Relaxed surfaces of NaTcO4 (Cmcm)

Miller indices refer to the conventional cell with roughly a = 5.9 Å, b = 9.0 Å, c = 7.2 Å. A slab's termination, or an adsorbate's site, needn't be the most stable one. Unless it was free, the lattice is the bulk crystal's, which may come from another functional.

A (112) slab (8 Na, 32 O and 8 Tc atoms), relaxed in r2SCAN:
48
Lattice="5.4768 0 0 -1.1275 12.2704 0 0 0 27.1784" pbc="T T F"
O 4.304 11.349 7.26
O 3.253 0.08 8.667
O 4.017 3.51 8.754
O -0.433 6.118 8.841
Tc 3.744 11.807 8.786
Na 2.233 2.073 9.266
O 0.341 0.814 9.416
Na 4.355 8.232 9.36
Tc 4.904 4.632 9.685
O 3.821 10.422 9.844
O 1.006 4.01 10.01
O 2.38 7.47 10.264
O 4.095 4.918 11.159
O -0.005 8.315 11.437
O 2.817 1.887 11.565
Tc 1.606 7.784 11.752
O 0.831 11.499 11.752
Na 2.144 4.093 12.126
Na 4.345 10.307 12.142
Tc 2.769 0.484 12.567
O 2.442 8.999 12.597
O 1.563 6.351 12.706
O 3.251 12.255 12.933
O 0.224 3.262 13.167
O 1.951 0.856 14.012
O 3.273 4.134 14.246
O -0.516 10.037 14.473
Tc 4.883 3.634 14.612
O 4.082 7.39 14.581
Na 2.179 6.081 15.036
Na 0.031 0.025 15.052
O 0.217 4.89 15.426
Tc -0.558 8.605 15.426
O 4.834 2.232 15.613
O 1.053 8.074 15.741
O 2.429 11.471 16.02
O 4.144 8.918 16.914
O 1.168 0.108 17.169
O 2.703 5.966 17.334
Tc 1.62 11.757 17.493
O 1.833 3.304 17.763
Na 2.169 8.156 17.819
Na -0.059 2.045 17.912
O 1.48 10.271 18.338
O 3.634 0.609 18.424
Tc 2.78 4.582 18.392
O 4.399 4.038 18.512
O 2.22 5.04 19.919

A (011) slab (8 Na, 32 O and 8 Tc atoms), relaxed in r2SCAN:
48
Lattice="6.0142 0 0 0 11.546 0 0 0 25.6187" pbc="T T F"
O 0 5.37 7.299
O 1.39 2.365 7.469
O 4.624 2.365 7.469
O 0 11.464 7.481
Tc 0 1.548 8.031
Na 3.007 3.516 8.583
Na 0 9.596 8.723
Tc 0 5.695 8.951
O 0 7.392 9.19
O 0 1.574 9.743
O 1.421 5.009 9.659
O 4.593 5.009 9.659
O 3.007 7.88 10.294
O 1.599 10.291 10.27
O 4.415 10.291 10.27
O 3.007 2.015 10.407
Tc 3.007 9.486 10.856
Na 3.007 5.753 11.289
Na 0 0.111 11.473
Tc 3.007 2.134 12.103
O 3.007 3.774 12.559
O 3.007 9.515 12.557
O 1.602 1.355 12.734
O 4.412 1.355 12.734
O 1.405 6.561 12.885
O 4.609 6.561 12.885
O 0 4.142 13.059
O 0 9.947 13.062
Tc 0 5.782 13.515
Na 3.007 7.806 14.145
Na 0 2.164 14.33
Tc 0 9.976 14.763
O 0 5.901 15.212
O 0 0.037 15.325
O 1.408 9.171 15.348
O 4.607 9.171 15.348
O 3.007 6.343 15.875
O 1.586 2.908 15.96
O 4.429 2.908 15.96
O 3.007 0.524 16.429
Tc 3.007 2.222 16.668
Na 3.007 9.866 16.896
Na 0 4.401 17.035
Tc 3.007 6.369 17.587
O 1.617 5.552 18.15
O 4.397 5.552 18.15
O 3.007 7.998 18.138
O 3.007 2.546 18.32

A (110) slab (6 Na, 24 O and 6 Tc atoms), relaxed in r2SCAN:
36
Lattice="5.4768 0 0 0 7.0355 0 0 0 31.9298" pbc="T T F"
O 2.934 5.277 7.436
Tc 2.788 5.277 9.11
O 1.936 3.873 9.614
O 1.936 6.68 9.614
O 4.376 5.277 9.825
Na 0.089 3.627 10.92
Na 0.089 6.926 10.92
O 1.172 1.759 12.001
O 3.605 0.373 12.141
O 3.605 3.145 12.141
O 0.692 5.277 12.482
Tc 2.768 1.759 12.665
Tc 0.588 5.277 14.2
O 2.677 1.759 14.388
O 5.237 3.882 14.715
O 5.237 6.671 14.715
O 2.183 5.277 14.856
Na 3.302 0 15.965
Na 3.302 3.518 15.965
O 4.421 1.759 17.074
O 1.368 0.364 17.214
O 1.368 3.153 17.214
O 3.928 5.277 17.542
Tc 0.539 1.759 17.73
Tc 3.836 5.277 19.265
O 0.436 1.759 19.448
O 2.999 3.891 19.789
O 2.999 6.662 19.789
O 5.433 5.277 19.929
Na 1.038 0.109 21.01
Na 1.038 3.408 21.01
O 2.228 1.759 22.105
O 4.669 0.356 22.316
O 4.669 3.162 22.316
Tc 3.816 1.759 22.819
O 3.671 1.759 24.493

A (010) slab (6 Na, 24 O and 6 Tc atoms), relaxed in r2SCAN:
36
Lattice="6.0142 0 0 0 7.0355 0 0 0 28.5088" pbc="T T F"
O 0 0.373 7.445
O 0 3.145 7.445
Tc 0 1.759 8.409
O 1.439 1.759 9.394
O 4.575 1.759 9.394
Na 3.007 0.022 9.729
Na 3.007 3.496 9.729
O 1.416 5.277 9.963
O 4.598 5.277 9.963
Tc 0 5.277 10.952
O 0 3.886 11.932
O 0 6.668 11.932
O 3.007 0.362 12.028
O 3.007 3.156 12.028
Tc 3.007 1.759 13.001
O 1.598 1.759 13.995
O 4.416 1.759 13.995
Na 0 0 14.254
Na 0 3.518 14.254
O 1.598 5.277 14.514
O 4.416 5.277 14.514
Tc 3.007 5.277 15.508
O 3.007 3.88 16.48
O 3.007 6.673 16.48
O 0 0.368 16.577
O 0 3.15 16.577
Tc 0 1.759 17.557
O 1.416 1.759 18.546
O 4.598 1.759 18.546
Na 3.007 3.54 18.779
Na 3.007 7.014 18.779
O 1.439 5.277 19.115
O 4.575 5.277 19.115
Tc 0 5.277 20.099
O 0 3.891 21.064
O 0 6.662 21.064

A (111) slab (12 Na, 48 O and 12 Tc atoms), relaxed in r2SCAN:
72
Lattice="8.9159 0 0 -2.6717 10.6228 0 0 0 27.0898" pbc="T T F"
O 3.726 9.336 7.398
O 5.538 4.066 7.574
Na 5.77 10.229 7.869
O 8.32 1.737 8.548
O 2.956 4.463 8.53
O 6.129 7.817 8.57
O 1.297 9.793 8.679
Tc 4.555 3.996 8.944
Tc 2.901 9.249 8.894
O -0.362 4.395 9.369
O 4.553 2.365 9.549
Na 1.389 5.882 9.475
O 2.913 7.63 9.481
O -1.57 9.947 9.732
Na 2.838 0.856 9.763
O -0.302 7.442 9.834
Tc -0.221 2.772 9.862
Tc -1.802 8.241 9.893
O 3.736 10.256 9.999
O 5.171 5.055 10.143
O 1.386 2.5 10.366
O 7.643 2.487 11.2
Na 5.601 1.401 11.418
Na 4.195 6.699 11.408
O 6.305 7.892 11.372
O 2.134 5.552 11.719
O 3.587 0.197 11.869
O 3.325 8.519 12.584
O 4.629 3.119 12.723
O 0.956 0.517 12.761
O -0.437 5.803 12.773
Tc 1.17 5.372 13.138
Tc 2.52 0.024 13.214
O 6.597 0.506 13.392
O 5.183 5.77 13.427
Na 8.357 2.137 13.483
Na 6.963 7.363 13.606
O 1.22 3.731 13.663
O -0.193 8.994 13.698
Tc 3.884 9.476 13.876
Tc 5.233 4.128 13.952
O 6.84 3.697 14.317
O 5.448 8.983 14.329
O 1.775 6.381 14.367
O 3.078 0.981 14.506
O 2.816 9.303 15.221
O 4.27 3.948 15.371
O 0.098 1.608 15.718
Na 2.208 2.802 15.682
Na 0.802 8.1 15.672
O -1.239 7.013 15.89
O 5.018 7.001 16.724
O 1.233 4.445 16.947
O -0.005 9.867 17.091
Tc 8.205 1.259 17.197
Tc 6.625 6.728 17.227
O 6.705 2.059 17.256
Na 3.566 8.644 17.327
O 5.301 10.176 17.357
O 1.851 7.136 17.541
O 3.49 1.87 17.609
Na 5.014 3.619 17.615
O 6.765 5.105 17.721
Tc 1.848 5.504 18.146
Tc 3.502 0.251 18.196
O 2.435 10.33 18.41
O 0.274 1.684 18.519
O -1.917 7.763 18.542
O 3.447 5.037 18.56
Na -2.038 9.894 19.221
O 0.865 5.434 19.516
O 2.678 0.165 19.692

A (100) slab (8 Na, 32 O and 8 Tc atoms), relaxed in r2SCAN:
48
Lattice="7.0355 0 0 0 9.1549 0 0 0 26.6566" pbc="T T F"
O 1.759 4.186 7.334
O 5.277 4.968 7.334
O 0.364 2.171 8.642
O 3.154 2.171 8.642
O 3.882 6.984 8.642
O 6.672 6.984 8.642
Tc 1.759 3.177 8.678
Tc 5.277 5.978 8.678
Na 0 0 9.1
Na 3.518 0 9.1
O 1.759 4.146 10.118
O 5.277 5.008 10.118
O 5.277 0.248 10.546
O 1.759 8.907 10.546
Na 0 4.577 11.63
Na 3.518 4.577 11.63
Tc 5.277 1.295 11.928
O 3.884 2.269 11.878
O 6.669 2.269 11.878
O 0.366 6.886 11.878
O 3.152 6.886 11.878
Tc 1.759 7.86 11.928
O 1.759 4.233 13.296
O 5.277 4.922 13.296
O 5.277 0.345 13.361
O 1.759 8.81 13.361
Tc 1.759 3.282 14.729
Tc 5.277 5.872 14.729
O 0.366 2.309 14.778
O 3.152 2.309 14.778
O 3.884 6.846 14.778
O 6.669 6.846 14.778
Na 0 0 15.027
Na 3.518 0 15.027
O 1.759 4.329 16.11
O 5.277 4.826 16.11
O 5.277 0.431 16.539
O 1.759 8.724 16.539
Na 0 4.577 17.557
Na 3.518 4.577 17.557
Tc 5.277 1.401 17.979
O 3.882 2.406 18.014
O 6.672 2.406 18.014
O 0.364 6.749 18.014
O 3.154 6.749 18.014
Tc 1.759 7.754 17.979
O 5.277 0.391 19.323
O 1.759 8.764 19.323

A (021) slab (12 Na, 48 O and 12 Tc atoms), relaxed in r2SCAN:
72
Lattice="8.9159 0 0 4.0568 11.3236 0 0 0 26.3305" pbc="T T F"
O 4.896 7.893 7.545
Na 6.314 0.975 7.593
O 1.96 2.41 7.565
O 4.433 1.605 8.508
O 10.055 7.757 8.575
O 10.987 10.391 8.585
O 7.985 1.986 8.68
O 8.934 4.618 8.681
Tc 2.873 2.148 8.96
Tc 5.199 7.724 9.201
Na 10.857 5.737 9.323
Tc 9.967 9.242 9.403
O 8.364 9.823 9.409
Tc 7.908 3.526 9.488
O 6.298 4.087 9.453
O 6.765 7.138 9.45
Na 12.942 11.294 9.533
O 3.006 3.627 9.837
O 2.093 0.946 9.926
O 4.061 6.6 9.884
O 5.052 9.278 9.974
O 10.515 9.034 11.002
O 8.44 3.341 11.095
Na 4.791 4.713 11.141
Na 6.845 10.278 11.168
O 10.004 6.001 11.468
O 7.897 0.36 11.579
O 4.526 0.076 12.356
O 5.443 2.739 12.354
O 6.54 5.736 12.461
O 7.529 8.38 12.457
O 3.317 5.171 12.917
O 5.348 10.889 12.915
Tc 10.641 5.766 13.029
Tc 8.609 0.116 13.11
Na 9.644 9.326 13.131
Tc 4.522 1.567 13.221
Na 7.545 3.681 13.2
Tc 6.547 7.241 13.301
O 2.924 2.118 13.416
O 4.955 7.836 13.414
O 9.66 4.627 13.874
O 10.649 7.272 13.869
O 8.606 1.608 13.974
O 11.746 10.268 13.976
O 5.235 1.323 14.751
O 7.184 7.006 14.863
Na 1.428 2.73 15.163
Na 3.482 8.295 15.189
O 8.749 9.666 15.235
O 6.673 3.973 15.328
O 2.122 0.738 16.405
O 3.221 3.73 16.356
O 4.211 6.407 16.447
O 5.267 9.38 16.493
Na 4.247 1.713 16.797
Tc 9.281 9.482 16.843
O 8.824 3.184 16.922
Tc 7.221 3.766 16.927
O 10.424 5.869 16.88
O 10.891 8.921 16.878
Na 6.332 7.271 17.007
Tc 3.074 5.283 17.13
Tc 5.4 10.859 17.37
O 8.255 8.389 17.65
O 6.201 2.616 17.746
O 9.204 11.021 17.651
O 8.699 0.079 17.823
O 7.133 5.25 17.756
Na 6.817 0.709 18.738
O 3.377 5.114 18.786
O 6.312 10.598 18.766
